Relaxed structures from a DFT study of interstitial H at the As core of the 30° Shockley partial in GaAs (F-43m)

They can include metastable forms and reference structures, such as a clean host or a free molecule. Learned potentials proposed many of the starting structures, and made any amorphous part.

The defect in the dipole's cell (As288Ga288H, charge +1), relaxed in r2SCAN:
577
Lattice="21.4436 -19.6645 0.9696 20.3312 19.6645 -0.8532 0 0 16.0337" pbc="T T T"
As 12.494 9.411 -0.36
Ga 28.724 10.22 -0.287
As 17.203 6.134 -0.182
As 24.154 6.121 -0.151
Ga 26.461 6.934 -0.205
As 19.493 9.396 -0.163
As 26.428 9.386 -0.21
Ga 14.835 10.22 -0.233
Ga 21.811 10.207 -0.158
As 14.857 12.678 -0.206
Ga 24.117 13.475 -0.151
As 21.919 2.851 -0.069
Ga 17.282 3.684 -0.116
Ga 24.224 3.67 -0.096
Ga 19.527 6.944 -0.15
As 21.808 12.662 -0.123
Ga 17.19 13.488 -0.133
As 24.139 15.932 -0.077
Ga 22.031 0.399 0.049
As 17.252 15.943 -0.048
Ga 19.582 16.777 -0.021
Ga 15.229 0.403 0.068
Ga 26.861 -2.856 0.237
As 12.981 -0.47 0.153
Ga 12.993 -2.938 0.292
As 31.644 -3.584 0.394
Ga 10.73 -6.313 0.472
Ga 31.623 -6.064 0.494
As 10.758 -3.9 0.48
As 8.392 -7.01 0.595
Ga 6.101 -2.905 0.718
H 10.978 2.875 0.671
Ga 34 -2.807 0.86
As 6.145 -0.423 0.855
Ga 3.901 0.441 0.962
As 41.224 -0.425 1.096
Ga 38.934 0.411 1.158
As 4.207 2.886 1.198
As 34.162 -0.366 1.277
Ga 6.55 3.716 1.276
As 6.613 6.163 1.358
Ga 34.488 3.745 1.505
As 34.525 6.187 1.535
Ga 8.945 6.945 1.565
Ga 11.329 10.258 1.619
As 32.19 2.993 1.674
As 13.7 6.137 1.725
Ga 29.91 6.992 1.671
As 29.892 9.432 1.694
As 9.587 -0.622 1.779
Ga 13.903 3.699 1.848
As 27.623 6.132 1.79
Ga 16.035 6.957 1.807
As 16.007 9.408 1.786
As 22.964 9.389 1.842
Ga 18.335 10.217 1.839
Ga 25.274 10.199 1.804
As 25.264 12.651 1.834
As 18.443 2.856 1.918
As 25.385 2.855 1.912
Ga 20.757 3.672 1.923
Ga 27.682 3.676 1.85
As 20.685 6.124 1.864
Ga 22.999 6.936 1.854
As 18.343 12.671 1.874
Ga 20.663 13.488 1.892
As 30.043 -0.409 1.955
Ga 25.523 0.403 2.01
As 11.662 2.684 2.042
As 20.711 15.943 1.975
Ga 23.026 16.773 1.956
As 16.29 -0.422 2.125
As 23.222 -0.419 2.051
Ga 18.588 0.407 2.077
As 18.727 -16.79 2.207
Ga 21.034 -15.956 2.173
As 21.1 -13.502 2.248
As 21.045 -3.685 2.194
Ga 16.414 -2.878 2.225
Ga 23.357 -2.869 2.193
Ga 11.824 0.24 2.16
Ga 16.496 -12.672 2.311
Ga 23.416 -12.679 2.257
As 16.501 -10.222 2.336
As 23.444 -10.224 2.286
Ga 18.808 -9.407 2.29
Ga 25.765 -9.407 2.328
As 18.789 -6.954 2.277
As 25.764 -6.953 2.304
Ga 21.1 -6.138 2.258
As 14.121 -3.713 2.317
As 28.051 -3.675 2.284
Ga 30.373 -2.82 2.32
Ga 14.158 -6.168 2.356
Ga 28.089 -6.129 2.376
Ga 9.557 -3.02 2.414
Ga 32.17 0.653 2.376
As 30.446 -10.249 2.479
Ga 11.876 -9.447 2.467
As 11.863 -7.002 2.498
As 32.793 -6.933 2.534
Ga 7.235 -6.206 2.615
As 7.252 -3.759 2.669
Ga 35.137 -6.148 2.757
As 35.191 -3.692 2.842
Ga 7.49 0.409 2.75
Ga 37.547 -2.89 2.936
As 2.834 -0.425 2.971
Ga 0.547 0.42 3.032
As 37.79 -0.438 3.144
Ga 35.507 0.365 3.242
As 7.786 2.828 3.244
As 35.615 2.854 3.459
As 10.164 6.084 3.583
Ga 33.378 6.986 3.56
As 12.497 9.408 3.649
Ga 10.121 3.611 3.69
Ga 31.084 3.845 3.689
As 31.05 6.259 3.679
Ga 12.502 6.937 3.705
Ga 28.738 10.218 3.718
As 28.842 2.859 3.842
As 17.2 6.128 3.83
Ga 26.468 6.945 3.8
As 19.495 9.396 3.845
As 26.433 9.397 3.797
Ga 14.832 10.224 3.778
As 14.848 12.684 3.806
As 14.991 2.847 3.902
As 21.923 2.854 3.938
Ga 17.305 3.677 3.922
Ga 24.226 3.67 3.91
As 24.162 6.124 3.855
Ga 19.523 6.943 3.861
Ga 21.814 10.211 3.851
As 21.819 12.667 3.884
Ga 17.182 13.489 3.881
Ga 24.133 13.485 3.856
As 24.182 15.946 3.928
Ga 22.068 0.403 4.047
Ga 28.915 0.38 3.98
As 17.234 15.944 3.973
Ga 19.562 16.774 3.993
As 19.773 -0.419 4.072
As 26.628 -0.421 4.059
Ga 15.091 0.395 4.11
As 22.178 -16.783 4.169
Ga 17.574 -15.965 4.229
Ga 24.501 -15.948 4.182
As 17.581 -3.693 4.226
As 24.53 -3.69 4.221
Ga 19.883 -2.871 4.19
As 17.636 -13.506 4.297
As 24.574 -13.494 4.264
Ga 19.943 -12.682 4.261
Ga 26.898 -12.672 4.333
As 19.961 -10.226 4.291
As 26.944 -10.215 4.346
Ga 22.275 -9.408 4.287
As 15.329 -6.969 4.346
As 22.263 -6.954 4.271
Ga 17.631 -6.146 4.283
Ga 24.582 -6.141 4.293
Ga 12.959 -2.936 4.333
Ga 26.848 -2.864 4.253
As 12.782 -0.494 4.273
As 13.049 -10.243 4.439
Ga 15.348 -9.417 4.352
As 29.296 -6.928 4.405
As 31.66 -3.583 4.398
Ga 29.278 -9.398 4.457
Ga 10.671 -6.152 4.49
Ga 31.629 -6.063 4.499
As 10.641 -3.671 4.506
As 8.384 -6.997 4.604
Ga 6.17 -2.907 4.721
As 6.415 -0.44 4.818
Ga 34.041 -2.845 4.853
Ga 4.087 0.417 4.934
Ga 32.257 0.648 4.859
As 41.152 -0.425 5.124
Ga 38.864 0.414 5.2
As 4.245 2.874 5.194
As 34.38 -0.433 5.273
Ga 6.586 3.687 5.254
As 6.641 6.146 5.356
Ga 34.509 3.751 5.483
As 34.533 6.191 5.543
As 32.227 2.973 5.637
Ga 8.978 6.942 5.551
Ga 11.328 10.262 5.624
As 11.394 2.781 5.74
As 13.683 6.117 5.737
Ga 29.904 7.001 5.71
As 29.89 9.438 5.714
Ga 13.737 3.658 5.837
Ga 27.674 3.681 5.829
As 27.618 6.137 5.799
Ga 16.02 6.94 5.816
As 16.001 9.397 5.791
Ga 18.33 10.21 5.846
Ga 25.273 10.195 5.813
As 25.259 12.645 5.848
As 30.245 -0.351 5.948
As 18.466 2.855 5.94
As 25.378 2.855 5.922
Ga 20.771 3.673 5.939
As 20.688 6.124 5.871
Ga 23.001 6.935 5.859
As 22.964 9.387 5.851
As 18.345 12.665 5.878
Ga 20.665 13.486 5.895
Ga 23.032 16.779 5.948
Ga 25.485 0.403 6.049
As 20.717 15.942 5.972
As 16.321 -0.428 6.084
As 23.195 -0.422 6.079
Ga 18.611 0.405 6.055
As 18.712 -16.788 6.218
Ga 21.025 -15.954 6.183
As 21.041 -3.686 6.209
Ga 16.421 -2.882 6.223
Ga 23.352 -2.871 6.206
As 21.095 -13.499 6.258
Ga 16.501 -12.668 6.317
Ga 23.41 -12.671 6.267
As 16.502 -10.219 6.349
As 23.445 -10.217 6.294
Ga 18.808 -9.405 6.302
Ga 25.768 -9.399 6.338
As 18.787 -6.953 6.292
As 25.772 -6.943 6.312
Ga 21.097 -6.138 6.27
As 14.135 -3.733 6.314
As 28.075 -3.656 6.287
Ga 30.402 -2.783 6.318
Ga 11.623 0.372 6.301
Ga 11.876 -9.45 6.443
As 11.866 -7.008 6.441
Ga 14.167 -6.182 6.359
Ga 28.101 -6.116 6.381
As 30.449 -10.251 6.483
As 32.79 -6.93 6.544
Ga 7.229 -6.219 6.633
Ga 9.525 -3.017 6.629
As 7.226 -3.777 6.714
Ga 35.131 -6.145 6.776
As 35.176 -3.688 6.877
As 2.869 -0.417 6.908
Ga 7.351 0.436 6.944
Ga 37.526 -2.878 6.956
Ga 0.578 0.421 6.987
As 37.706 -0.419 7.199
As 9.513 -0.621 7.263
Ga 35.41 0.443 7.333
As 7.756 2.857 7.275
As 35.597 2.9 7.478
Ga 10.141 3.612 7.639
As 10.153 6.089 7.595
Ga 33.371 6.99 7.567
Ga 31.087 3.726 7.675
As 31.07 6.178 7.677
Ga 12.488 6.942 7.707
As 12.495 9.412 7.655
Ga 28.725 10.219 7.73
As 28.815 2.884 7.84
As 17.201 6.134 7.836
Ga 26.461 6.934 7.812
As 26.428 9.386 7.807
Ga 14.832 10.219 7.783
As 14.857 12.677 7.81
Ga 29.002 0.44 7.913
As 14.956 2.851 7.868
Ga 17.271 3.685 7.909
Ga 24.228 3.67 7.924
As 24.155 6.121 7.866
Ga 19.524 6.943 7.868
As 19.492 9.395 7.854
Ga 21.809 10.207 7.859
As 21.807 12.661 7.894
Ga 17.189 13.488 7.884
Ga 24.116 13.474 7.865
As 24.137 15.93 7.938
As 26.702 -0.408 8.034
As 21.925 2.851 7.955
As 17.252 15.943 7.969
Ga 19.581 16.776 7.994
As 19.733 -0.418 8.095
Ga 15.22 0.411 8.085
Ga 22.034 0.399 8.069
As 22.187 -16.783 8.165
Ga 17.573 -15.96 8.243
Ga 24.511 -15.95 8.172
As 17.567 -3.689 8.241
As 24.541 -3.681 8.226
Ga 19.871 -2.869 8.202
As 12.975 -0.46 8.182
As 17.634 -13.503 8.308
As 24.58 -13.496 8.26
Ga 19.942 -12.68 8.271
Ga 26.91 -12.685 8.323
As 19.965 -10.225 8.3
As 26.946 -10.223 8.349
Ga 22.278 -9.404 8.295
As 22.269 -6.951 8.278
Ga 17.621 -6.143 8.296
Ga 24.588 -6.134 8.299
Ga 12.989 -2.925 8.319
Ga 26.861 -2.854 8.252
As 13.028 -10.224 8.448
Ga 15.338 -9.42 8.366
As 15.316 -6.969 8.364
As 29.292 -6.93 8.413
As 31.644 -3.584 8.41
Ga 29.277 -9.401 8.458
Ga 10.731 -6.312 8.49
Ga 31.622 -6.063 8.508
As 10.759 -3.9 8.499
As 8.393 -7.011 8.612
Ga 6.098 -2.905 8.733
Ga 34.001 -2.806 8.877
As 6.135 -0.428 8.868
Ga 3.897 0.443 8.976
As 41.223 -0.425 9.11
Ga 38.932 0.41 9.173
As 4.208 2.887 9.208
As 34.163 -0.366 9.294
Ga 6.563 3.696 9.259
As 6.627 6.152 9.371
Ga 34.488 3.745 9.521
As 34.525 6.187 9.552
Ga 8.968 6.946 9.551
Ga 11.326 10.263 9.628
As 11.432 2.806 9.689
As 32.19 2.993 9.691
As 13.691 6.134 9.735
Ga 29.91 6.993 9.689
As 29.892 9.433 9.711
As 9.58 -0.625 9.787
Ga 13.748 3.681 9.825
As 27.624 6.133 9.807
Ga 16.023 6.951 9.823
As 16.003 9.404 9.801
Ga 25.273 10.199 9.82
As 18.437 2.856 9.937
As 25.389 2.855 9.931
Ga 20.752 3.672 9.943
Ga 27.685 3.677 9.868
As 20.684 6.123 9.88
Ga 22.998 6.935 9.87
As 22.963 9.388 9.859
Ga 18.331 10.215 9.855
As 18.341 12.669 9.891
As 25.263 12.651 9.85
Ga 20.661 13.486 9.909
As 30.044 -0.408 9.972
Ga 25.525 0.403 10.028
As 20.708 15.942 9.991
Ga 23.023 16.771 9.97
As 16.281 -0.416 10.145
As 23.224 -0.42 10.07
Ga 11.761 0.391 10.109
Ga 18.581 0.408 10.096
As 18.722 -16.791 10.22
Ga 21.028 -15.956 10.182
As 21.047 -3.686 10.213
Ga 16.412 -2.87 10.243
Ga 23.358 -2.87 10.211
As 21.099 -13.501 10.262
Ga 16.496 -12.674 10.328
Ga 23.414 -12.677 10.267
As 23.443 -10.223 10.3
Ga 18.809 -9.407 10.308
Ga 25.764 -9.404 10.338
As 18.79 -6.955 10.295
As 25.764 -6.95 10.318
Ga 21.101 -6.138 10.276
As 14.119 -3.705 10.337
As 28.051 -3.673 10.299
Ga 30.374 -2.819 10.336
As 16.503 -10.225 10.355
Ga 14.156 -6.162 10.377
Ga 28.088 -6.125 10.387
Ga 9.555 -3.016 10.429
Ga 32.171 0.653 10.393
As 30.445 -10.246 10.49
Ga 11.877 -9.446 10.485
As 11.863 -7.001 10.516
As 32.793 -6.929 10.549
Ga 7.234 -6.207 10.63
As 7.25 -3.761 10.682
Ga 7.488 0.411 10.75
Ga 35.137 -6.147 10.772
As 35.191 -3.691 10.858
Ga 37.547 -2.89 10.952
As 2.828 -0.427 10.983
Ga 0.543 0.419 11.047
As 37.791 -0.437 11.161
Ga 35.508 0.365 11.259
As 7.774 2.831 11.253
As 35.615 2.854 11.476
Ga 10.14 3.607 11.568
As 10.155 6.09 11.591
Ga 33.379 6.986 11.577
Ga 31.086 3.845 11.707
As 31.051 6.26 11.696
Ga 12.49 6.944 11.703
As 12.494 9.414 11.661
Ga 28.738 10.22 11.735
As 17.195 6.127 11.843
Ga 26.468 6.946 11.817
As 26.434 9.397 11.814
Ga 14.831 10.225 11.792
As 14.848 12.685 11.822
As 14.927 2.854 11.875
As 28.844 2.86 11.86
Ga 17.26 3.674 11.92
Ga 24.226 3.67 11.927
As 24.163 6.124 11.872
Ga 19.52 6.94 11.876
As 19.492 9.394 11.861
Ga 21.811 10.209 11.867
As 21.817 12.665 11.9
Ga 17.181 13.49 11.898
Ga 24.13 13.483 11.872
As 24.178 15.943 11.943
Ga 28.916 0.38 11.998
As 21.923 2.853 11.954
As 17.235 15.944 11.99
Ga 19.562 16.774 12.01
As 19.771 -0.419 12.088
As 26.63 -0.421 12.076
Ga 15.061 0.409 12.118
Ga 22.066 0.403 12.063
As 22.165 -16.783 12.179
Ga 17.575 -15.966 12.245
Ga 24.481 -15.944 12.175
As 17.581 -3.692 12.241
As 24.532 -3.69 12.238
Ga 19.882 -2.87 12.207
As 12.732 -0.432 12.236
As 17.637 -13.508 12.315
As 24.57 -13.492 12.273
Ga 19.944 -12.684 12.277
Ga 26.894 -12.667 12.324
As 19.963 -10.228 12.308
Ga 22.276 -9.408 12.303
As 22.265 -6.955 12.288
Ga 17.632 -6.145 12.3
Ga 24.583 -6.141 12.309
Ga 12.941 -2.888 12.329
Ga 26.85 -2.864 12.27
As 26.94 -10.21 12.356
Ga 15.349 -9.417 12.369
As 15.33 -6.968 12.362
As 29.294 -6.918 12.417
As 31.661 -3.581 12.415
As 13.05 -10.243 12.456
Ga 29.27 -9.383 12.455
Ga 10.672 -6.148 12.507
Ga 31.629 -6.061 12.514
As 10.638 -3.665 12.52
As 8.384 -6.995 12.62
Ga 6.165 -2.913 12.732
As 6.406 -0.445 12.815
Ga 34.042 -2.844 12.87
Ga 4.078 0.411 12.945
Ga 32.258 0.649 12.877
As 41.153 -0.425 13.143
Ga 38.864 0.413 13.218
As 4.198 2.873 13.193
Ga 6.513 3.701 13.203
As 34.381 -0.432 13.29
As 6.622 6.156 13.358
Ga 34.511 3.75 13.501
Ga 8.947 6.991 13.516
As 34.534 6.191 13.561
Ga 11.331 10.265 13.636
As 11.394 2.771 13.678
As 32.229 2.973 13.655
As 13.685 6.127 13.737
Ga 29.904 7.002 13.726
As 29.89 9.439 13.731
Ga 13.737 3.676 13.841
Ga 27.674 3.681 13.845
As 27.619 6.137 13.816
Ga 16.026 6.944 13.83
As 16.001 9.399 13.807
Ga 25.273 10.195 13.83
As 18.448 2.856 13.936
As 25.378 2.855 13.938
Ga 20.76 3.672 13.947
As 20.687 6.123 13.886
Ga 23 6.935 13.875
As 22.963 9.387 13.867
Ga 18.331 10.211 13.862
As 25.258 12.646 13.865
As 18.345 12.665 13.895
Ga 20.665 13.486 13.912
As 30.246 -0.351 13.966
As 20.718 15.942 13.989
Ga 23.033 16.778 13.966
As 16.308 -0.424 14.087
As 23.196 -0.423 14.095
Ga 18.601 0.406 14.065
Ga 25.486 0.402 14.066
As 18.712 -16.788 14.236
Ga 21.024 -15.954 14.2
As 21.041 -3.687 14.226
Ga 16.416 -2.879 14.234
Ga 23.352 -2.872 14.223
As 21.095 -13.5 14.274
Ga 16.502 -12.669 14.334
Ga 23.409 -12.671 14.279
As 23.445 -10.218 14.311
Ga 18.81 -9.406 14.319
As 18.788 -6.954 14.307
As 25.773 -6.942 14.329
Ga 21.098 -6.139 14.287
As 14.124 -3.718 14.307
As 28.076 -3.656 14.306
Ga 30.402 -2.783 14.335
Ga 11.611 0.364 14.312
As 16.503 -10.22 14.366
Ga 25.768 -9.398 14.351
Ga 14.163 -6.172 14.366
Ga 28.101 -6.115 14.398
As 30.439 -10.217 14.488
Ga 11.877 -9.449 14.459
As 11.866 -7.006 14.456
As 32.791 -6.927 14.561
Ga 7.229 -6.218 14.649
Ga 9.524 -3.019 14.644
As 7.224 -3.774 14.729
Ga 35.132 -6.144 14.793
As 35.176 -3.687 14.895
As 2.871 -0.418 14.927
Ga 7.344 0.4 14.938
Ga 37.527 -2.878 14.974
Ga 0.579 0.42 15.006
As 37.707 -0.419 15.217
Ga 9.85 3.821 15.168
As 9.516 -0.618 15.288
As 7.624 2.854 15.25
Ga 35.411 0.443 15.35
As 35.599 2.9 15.497
As 10.132 6.179 15.589
Ga 33.371 6.99 15.584
Ga 31.087 3.726 15.692
As 31.07 6.178 15.694
Ga 12.518 6.942 15.712
Ga 29.002 0.44 15.93
As 14.964 2.844 15.869
As 28.815 2.883 15.857
As 19.729 -0.417 16.104
As 26.701 -0.409 16.051
As 22.184 -16.784 16.186
Ga 24.505 -15.948 16.193
As 24.541 -3.682 16.244
Ga 19.869 -2.869 16.216
Ga 17.576 -15.96 16.262
As 17.636 -13.503 16.326
As 24.575 -13.495 16.277
Ga 19.944 -12.681 16.289
Ga 26.9 -12.679 16.332
As 19.966 -10.226 16.317
Ga 22.279 -9.406 16.313
As 22.27 -6.952 16.296
Ga 17.62 -6.143 16.31
Ga 24.589 -6.135 16.317
As 17.564 -3.689 16.251
As 26.943 -10.221 16.367
Ga 15.337 -9.417 16.378
As 15.314 -6.965 16.372
As 29.292 -6.929 16.433
As 13.028 -10.224 16.464
Ga 29.273 -9.398 16.48
